Relaxed structures from a DFT study of the aqueous cleavage of the Zn-O bond of Zn(OH)(H2O)2-OSn(OH)3 (a cluster model of an oxide of In, Ga, Zn or Sn, such as IGZO or ITO) by HF with H3O⁺; 3 further explicit waters, its parts already together

They can include metastable forms and fragments. Learned potentials proposed many of the starting structures.

The reactants' complex (1 F, 18 H, 11 O, 1 Sn and 1 Zn atoms, charge +1, singlet), relaxed in B3LYP-D4 in a continuum of water:
32
pbc="F F F"
O -3.475 0.193 -2.097
Sn -1.892 -0.547 -1.114
O -1.504 -2.353 -0.297
O -0.908 -1.149 -2.831
O -0.344 0.714 -0.661
Zn 1.566 0.258 -0.845
O 2.781 1.835 -0.784
O 2.193 -0.851 0.709
O -2.912 -0.154 0.641
F -0.28 2.038 1.581
O 2.081 3.088 1.375
O -1.351 0.095 2.57
O 0.084 -1.989 1.81
O 1.616 -0.793 -2.538
H -3.364 0.136 -3.06
H -1.096 -2.944 -0.95
H -1.221 -0.683 -3.623
H 2.575 2.383 0.049
H 2.681 -0.353 1.385
H 1.441 -1.318 1.183
H -3.507 0.607 0.555
H -2.081 -0.017 1.812
H 2.715 2.439 -1.542
H 2.619 2.847 2.144
H 1.182 2.686 1.534
H 2.106 -1.63 -2.498
H -0.747 -0.696 2.427
H -0.83 0.942 2.242
H -0.504 -2.238 1.037
H 0.183 -2.781 2.36
H 0.641 -1.018 -2.754
H -0.447 1.25 0.177

The products' complex (1 F, 18 H, 11 O, 1 Sn and 1 Zn atoms, charge +1, singlet), relaxed in B3LYP-D4 in a continuum of water:
32
pbc="F F F"
O 0.169 2.924 -2.746
Sn 0.14 1.566 -1.292
O 2.127 1.181 -1.457
O -0.465 -0.313 -1.593
O 0.237 2.055 0.654
Zn -0.437 -1.582 1.919
O 0.337 -3.244 1.05
O 0.992 -0.172 1.941
O -1.816 -1.099 0.546
F -1.155 -1.918 3.625
O -3.203 1.185 1.095
O -2.053 2.051 -1.15
O 1.429 -2.326 -1.177
O 3.002 -0.652 0.217
H -0.68 3.39 -2.822
H 2.646 1.988 -1.598
H 0.278 -0.962 -1.579
H 1.004 -3.714 1.576
H 1.796 -0.411 1.405
H 0.679 0.689 1.543
H -2.37 -0.324 0.809
H -1.362 -0.822 -0.306
H 0.771 -3.017 0.176
H -2.59 1.752 -1.904
H -2.937 1.678 1.889
H -4.174 1.165 1.113
H -2.522 1.74 -0.322
H 1.813 -2.889 -1.866
H 2.181 -1.833 -0.761
H 2.803 0.114 -0.397
H -0.591 2.426 1.003
H 3.951 -0.625 0.41

An intermediate (1 F, 18 H, 11 O, 1 Sn and 1 Zn atoms, charge +1, singlet), relaxed in B3LYP-D4 in a continuum of water:
32
pbc="F F F"
O -3.424 1.139 -1.542
Sn -1.837 0.33 -0.64
O -1.609 -1.678 -0.717
O -0.62 0.596 -2.283
O -0.515 1.571 0.325
Zn 1.463 1.107 0.566
O 3.121 2.264 1.008
O 1.902 -0.829 0.12
O -2.661 0.137 1.252
F 1.138 0.844 2.526
O 1.344 -1.279 -2.467
O -0.811 -0.617 2.832
O 0.011 -2.478 1.234
O 1.651 1.772 -1.447
H -4.179 1.193 -0.933
H -1.206 -1.938 -1.562
H -1.112 0.857 -3.077
H 3.167 2.602 1.918
H 1.336 -1.477 0.607
H 1.748 -1.034 -0.846
H -3.401 -0.49 1.276
H -0.497 -1.447 2.342
H 3.272 3.03 0.429
H 0.558 -0.678 -2.512
H 1 -2.17 -2.63
H 2.407 1.397 -1.926
H -0.012 0.048 2.737
H -1.6 -0.273 2.245
H -0.634 -2.308 0.487
H 0.032 -3.434 1.39
H 0.838 1.427 -1.908
H -0.871 1.816 1.195

An intermediate (1 F, 18 H, 11 O, 1 Sn and 1 Zn atoms, charge +1, singlet), relaxed in B3LYP-D4 in a continuum of water:
32
pbc="F F F"
O 0.886 -3.294 0.625
Sn 1.363 -1.54 1.445
O 2.696 -2.099 2.858
O 2.546 -0.344 0.341
O -0.147 -0.733 0.029
Zn -0.61 1.538 -0.071
O 1.285 1.667 -0.746
O -0.887 3.617 -0.329
O -0.929 1.5 1.923
F -2.201 1.086 -1.075
O 0.415 -1.278 -2.412
O 0.103 -0.729 2.781
O -1.388 0.409 -3.508
O -2.704 -1.258 0.127
H 1.356 -4.015 1.076
H 3.453 -2.565 2.467
H 3.425 -0.238 0.74
H 1.721 2.52 -0.594
H -0.267 4.187 0.156
H -1.773 3.939 -0.094
H -0.531 0.68 2.355
H -0.587 2.27 2.403
H 1.869 0.956 -0.334
H 1.311 -0.986 -2.642
H -0.201 -0.682 -2.917
H 0.107 -0.962 -0.942
H 0.446 -0.792 3.687
H -2.1 -0.03 -3.996
H -1.787 0.68 -2.645
H -2.786 -0.429 -0.399
H -1.077 -1.105 0.152
H -3.007 -1.969 -0.459
